Relaxed structures from a DFT study of SiH3(NiPr2) adsorbed on Ir(111), with a quarter layer of O in fcc hollows (2×2)

They can include metastable forms and reference structures, such as a clean host or a free molecule. Learned potentials proposed many of the starting structures, and made any amorphous part.

A slab (C6H17Ir64NO4Si), relaxed in rev-vdW-DF2 with the first 32 atoms held:
93
Lattice="10.9141 0 0 -5.4571 9.4519 0 0 0 29.1885" pbc="T T F"
Ir 0 1.575 5.033
Ir 2.729 1.575 5.033
Ir 5.457 1.575 5.033
Ir 8.186 1.575 5.033
Ir -1.364 3.938 5.033
Ir 1.364 3.938 5.033
Ir 4.092 3.938 5.033
Ir 6.821 3.938 5.033
Ir -2.729 6.302 5.033
Ir 0 6.302 5.033
Ir 2.729 6.302 5.033
Ir 5.457 6.302 5.033
Ir -4.092 8.664 5.033
Ir -1.364 8.664 5.033
Ir 1.364 8.664 5.033
Ir 4.092 8.664 5.033
Ir 1.364 0.788 7.26
Ir 4.092 0.788 7.26
Ir 6.821 0.788 7.26
Ir 9.55 0.788 7.26
Ir 0 3.15 7.26
Ir 2.729 3.15 7.26
Ir 5.457 3.15 7.26
Ir 8.186 3.15 7.26
Ir -1.364 5.514 7.26
Ir 1.364 5.514 7.26
Ir 4.092 5.514 7.26
Ir 6.821 5.514 7.26
Ir -2.729 7.877 7.26
Ir 0 7.877 7.26
Ir 2.729 7.877 7.26
Ir 5.457 7.877 7.26
Ir -1.36 2.364 9.445
Ir 4.096 2.364 9.445
Ir -2.722 4.723 9.442
Ir 0 4.722 9.445
Ir 2.735 4.722 9.44
Ir 5.459 4.722 9.444
Ir -4.089 7.09 9.445
Ir 1.367 7.09 9.446
Ir -5.45 9.449 9.441
Ir -2.728 9.449 9.445
Ir 0.006 9.448 9.443
Ir 2.728 9.448 9.449
Ir 1.368 2.361 9.467
Ir 6.824 2.361 9.466
Ir -1.361 7.087 9.466
Ir 4.096 7.087 9.463
Ir -1.363 3.937 11.636
Ir 4.095 3.938 11.635
Ir -4.093 8.664 11.637
Ir 1.365 8.663 11.649
Ir 0.059 1.609 11.705
Ir 2.675 1.608 11.71
Ir 5.511 1.609 11.705
Ir 8.129 1.612 11.704
Ir 1.366 3.88 11.707
Ir 6.821 3.878 11.707
Ir -2.677 6.332 11.707
Ir -0.058 6.33 11.704
Ir 2.781 6.327 11.696
Ir 5.404 6.332 11.702
Ir -1.369 8.601 11.702
Ir 4.095 8.599 11.699
O 4.096 0.786 12.931
O 9.556 0.789 12.922
O 1.365 5.518 12.934
O 6.823 5.513 12.933
H 1.501 8.48 13.986
H 3.499 8.069 14.505
H 4.805 5.957 14.63
H 0.022 9.027 14.819
H 8.429 0.96 14.934
H 5.923 8.198 14.89
C 0.937 8.431 14.951
H 0.666 7.378 15.113
H 3.119 5.711 15.167
C 4.068 6.213 15.408
H 6.881 1.609 15.518
C 3.885 7.733 15.484
H 10.555 0.081 15.739
C 5.227 8.443 15.711
C 7.732 0.963 15.784
C 1.785 8.997 16.1
H 4.45 5.809 16.359
N 2.877 8.096 16.495
H 8.245 1.398 16.654
H 5.687 8.119 16.657
H 1.114 9.064 16.976
H 2.073 6.089 18.14
Si 2.844 7.374 18.076
H 4.234 7.092 18.534
H 2.185 8.351 18.99

A slab (C6H17Ir64NO4Si), relaxed in vdW-DF2 with the first 32 atoms held:
93
Lattice="11.2731 0 0 -5.6365 9.7628 0 0 0 30.1484" pbc="T T F"
Ir 0 1.627 5.198
Ir 2.818 1.627 5.198
Ir 5.637 1.627 5.198
Ir 8.455 1.627 5.198
Ir -1.409 4.068 5.198
Ir 1.409 4.068 5.198
Ir 4.227 4.068 5.198
Ir 7.045 4.068 5.198
Ir -2.818 6.509 5.198
Ir 0 6.509 5.198
Ir 2.818 6.509 5.198
Ir 5.637 6.509 5.198
Ir -4.227 8.949 5.198
Ir -1.409 8.949 5.198
Ir 1.409 8.949 5.198
Ir 4.227 8.949 5.198
Ir 1.409 0.814 7.499
Ir 4.227 0.814 7.499
Ir 7.045 0.814 7.499
Ir 9.864 0.814 7.499
Ir 0 3.254 7.499
Ir 2.818 3.254 7.499
Ir 5.637 3.254 7.499
Ir 8.455 3.254 7.499
Ir -1.409 5.695 7.499
Ir 1.409 5.695 7.499
Ir 4.227 5.695 7.499
Ir 7.045 5.695 7.499
Ir -2.818 8.136 7.499
Ir 0 8.136 7.499
Ir 2.818 8.136 7.499
Ir 5.637 8.136 7.499
Ir -1.407 2.442 9.747
Ir 4.229 2.441 9.747
Ir -2.811 4.877 9.742
Ir 0 4.879 9.747
Ir 2.826 4.877 9.74
Ir 5.637 4.879 9.746
Ir -4.225 7.323 9.747
Ir 1.41 7.322 9.745
Ir -5.629 9.759 9.741
Ir -2.818 9.761 9.747
Ir 0.005 9.759 9.74
Ir 2.818 9.761 9.746
Ir 1.409 2.441 9.772
Ir 7.045 2.441 9.769
Ir -1.409 7.322 9.77
Ir 4.227 7.322 9.766
Ir -1.407 4.066 12.007
Ir 4.229 4.067 12.006
Ir -4.228 8.949 12.008
Ir 1.41 8.948 12.005
Ir 0.096 1.684 12.114
Ir 2.719 1.686 12.117
Ir 5.729 1.682 12.111
Ir 8.352 1.688 12.108
Ir 1.41 3.964 12.116
Ir 7.044 3.962 12.114
Ir -2.729 6.562 12.114
Ir -0.103 6.565 12.113
Ir 2.908 6.56 12.103
Ir 5.534 6.566 12.111
Ir -1.413 8.841 12.109
Ir 4.226 8.84 12.103
O 9.863 0.815 13.244
O 4.229 0.812 13.252
O 1.408 5.702 13.254
O 7.04 5.697 13.253
H 1.239 8.571 14.774
H 3.388 8.641 15.136
H 4.639 6.497 15.234
H 8.294 1.058 15.266
H 5.835 8.731 15.438
H -0.18 9.311 15.518
C 0.73 8.743 15.73
H 2.984 6.298 15.837
H 6.767 1.711 15.871
C 3.947 6.777 16.034
H 0.451 7.769 16.139
C 3.798 8.316 16.094
H 10.69 0.336 16.247
C 7.664 1.151 16.153
C 5.17 9.014 16.26
C 1.633 9.526 16.714
H 8.212 1.725 16.903
H 4.35 6.379 16.97
N 2.825 8.739 17.146
H 5.649 8.725 17.199
H 1.041 9.7 17.619
Si 2.902 8.199 18.807
H 2.026 7.028 19.082
H 4.292 7.822 19.137
H 2.445 9.307 19.676

A slab (C6H17Ir64NO4Si), relaxed in rev-vdW-DF2 with the first 32 atoms held:
93
Lattice="10.9141 0 0 -5.4571 9.4519 0 0 0 29.1885" pbc="T T F"
Ir 0 1.575 5.033
Ir 2.729 1.575 5.033
Ir 5.457 1.575 5.033
Ir 8.186 1.575 5.033
Ir -1.364 3.938 5.033
Ir 1.364 3.938 5.033
Ir 4.092 3.938 5.033
Ir 6.821 3.938 5.033
Ir -2.729 6.302 5.033
Ir 0 6.302 5.033
Ir 2.729 6.302 5.033
Ir 5.457 6.302 5.033
Ir -4.092 8.664 5.033
Ir -1.364 8.664 5.033
Ir 1.364 8.664 5.033
Ir 4.092 8.664 5.033
Ir 1.364 0.788 7.26
Ir 4.092 0.788 7.26
Ir 6.821 0.788 7.26
Ir 9.55 0.788 7.26
Ir 0 3.15 7.26
Ir 2.729 3.15 7.26
Ir 5.457 3.15 7.26
Ir 8.186 3.15 7.26
Ir -1.364 5.514 7.26
Ir 1.364 5.514 7.26
Ir 4.092 5.514 7.26
Ir 6.821 5.514 7.26
Ir -2.729 7.877 7.26
Ir 0 7.877 7.26
Ir 2.729 7.877 7.26
Ir 5.457 7.877 7.26
Ir 0.003 0.005 9.439
Ir 2.726 0.004 9.442
Ir 5.458 0 9.439
Ir 8.184 0.004 9.441
Ir 4.09 2.367 9.443
Ir -4.089 7.083 9.439
Ir 1.363 7.08 9.443
Ir -1.358 2.376 9.457
Ir 1.361 2.362 9.487
Ir 6.828 2.363 9.47
Ir -2.716 4.72 9.452
Ir 0.003 4.709 9.476
Ir 2.727 4.715 9.451
Ir 5.456 4.716 9.451
Ir -1.372 7.083 9.471
Ir 4.105 7.088 9.464
Ir -0.014 6.34 11.619
Ir 2.735 6.34 11.62
Ir 1.363 8.624 11.63
Ir -4.096 8.66 11.636
Ir 0.012 1.543 11.671
Ir 2.704 1.546 11.676
Ir 5.49 1.589 11.703
Ir 8.127 1.577 11.7
Ir 6.787 3.883 11.697
Ir 4.072 3.957 11.663
Ir -2.708 6.337 11.7
Ir 5.42 6.334 11.699
Ir -1.369 8.621 11.7
Ir 4.097 8.616 11.701
Ir -1.38 3.926 11.82
Ir 1.366 3.956 11.802
H 2.707 4.069 12.902
O 4.119 0.771 12.978
O 9.505 0.759 12.975
O 6.801 5.512 12.958
H -1.938 3.818 13.325
Si 0.083 4.069 13.785
H 1.774 1.956 13.931
H -0.697 6.165 14.113
O -0.233 5.468 14.621
H 0.091 0.229 14.763
H -3.633 9.278 14.918
C 1.43 1.943 14.984
N 0.312 2.912 15.034
H 8.614 2.197 15.236
C 1.025 0.496 15.277
H 3.484 1.709 15.623
H 2.93 3.406 15.596
H 8.624 3.962 15.551
C 2.631 2.373 15.831
C 8.903 2.976 15.956
C -0.515 2.902 16.273
H 0.904 0.301 16.354
H -0.337 1.915 16.727
H 2.408 2.312 16.908
H 8.319 2.831 16.877
H -0.348 4.972 16.94
C -0.11 3.964 17.303
H 0.964 3.923 17.523
H -0.658 3.79 18.242

A slab (C6H17Ir64NO4Si), relaxed in vdW-DF2 with the first 32 atoms held:
93
Lattice="11.2731 0 0 -5.6365 9.7628 0 0 0 30.1484" pbc="T T F"
Ir 0 1.627 5.198
Ir 2.818 1.627 5.198
Ir 5.637 1.627 5.198
Ir 8.455 1.627 5.198
Ir -1.409 4.068 5.198
Ir 1.409 4.068 5.198
Ir 4.227 4.068 5.198
Ir 7.045 4.068 5.198
Ir -2.818 6.509 5.198
Ir 0 6.509 5.198
Ir 2.818 6.509 5.198
Ir 5.637 6.509 5.198
Ir -4.227 8.949 5.198
Ir -1.409 8.949 5.198
Ir 1.409 8.949 5.198
Ir 4.227 8.949 5.198
Ir 1.409 0.814 7.499
Ir 4.227 0.814 7.499
Ir 7.045 0.814 7.499
Ir 9.864 0.814 7.499
Ir 0 3.254 7.499
Ir 2.818 3.254 7.499
Ir 5.637 3.254 7.499
Ir 8.455 3.254 7.499
Ir -1.409 5.695 7.499
Ir 1.409 5.695 7.499
Ir 4.227 5.695 7.499
Ir 7.045 5.695 7.499
Ir -2.818 8.136 7.499
Ir 0 8.136 7.499
Ir 2.818 8.136 7.499
Ir 5.637 8.136 7.499
Ir 0.008 0.008 9.741
Ir 2.814 0.008 9.742
Ir 5.639 0 9.736
Ir 8.455 0.006 9.744
Ir 4.222 2.444 9.742
Ir -4.22 7.314 9.746
Ir 1.408 7.307 9.738
Ir 7.057 2.442 9.773
Ir -1.395 2.459 9.764
Ir 1.4 2.454 9.795
Ir -2.801 4.872 9.755
Ir 0.001 4.855 9.788
Ir 2.809 4.863 9.753
Ir 5.638 4.87 9.759
Ir -1.419 7.312 9.77
Ir 4.24 7.326 9.769
Ir 4.203 4.087 11.999
Ir 2.825 6.537 11.998
Ir -0.012 6.554 11.983
Ir -4.226 8.94 12.005
Ir 1.409 8.901 12.002
Ir 0.059 1.609 12.052
Ir 2.742 1.631 12.085
Ir 5.702 1.659 12.11
Ir 8.352 1.659 12.107
Ir 7.025 3.955 12.105
Ir -2.738 6.571 12.101
Ir 5.53 6.573 12.11
Ir -1.406 8.863 12.105
Ir 4.224 8.852 12.105
Ir -1.408 4.062 12.319
Ir 1.452 4.088 12.364
O 4.243 0.813 13.308
O 9.806 0.787 13.294
O 7.017 5.694 13.25
H 2.312 4.243 13.722
H -2.043 4.006 13.798
Si 0.047 4.221 14.323
H 1.401 1.829 14.498
H -0.567 6.401 14.593
O -0.188 5.672 15.113
H 10.736 0.484 15.465
C 1.122 1.912 15.549
N 0.209 3.104 15.628
H -4.567 9.513 15.565
C 0.446 0.574 15.927
H 2.926 3.052 16.037
H 3.121 1.295 16.13
H 8.823 2.716 16.169
C 2.436 2.122 16.336
H -2.232 4.473 16.314
C -2.014 3.51 16.78
H 0.345 0.449 17.008
C -0.496 3.291 16.957
H 2.258 2.156 17.414
H -0.377 2.339 17.473
H -0.025 5.373 17.464
H 8.77 3.498 17.757
C 0.143 4.373 17.86
H 1.218 4.217 17.958
H -0.3 4.314 18.858
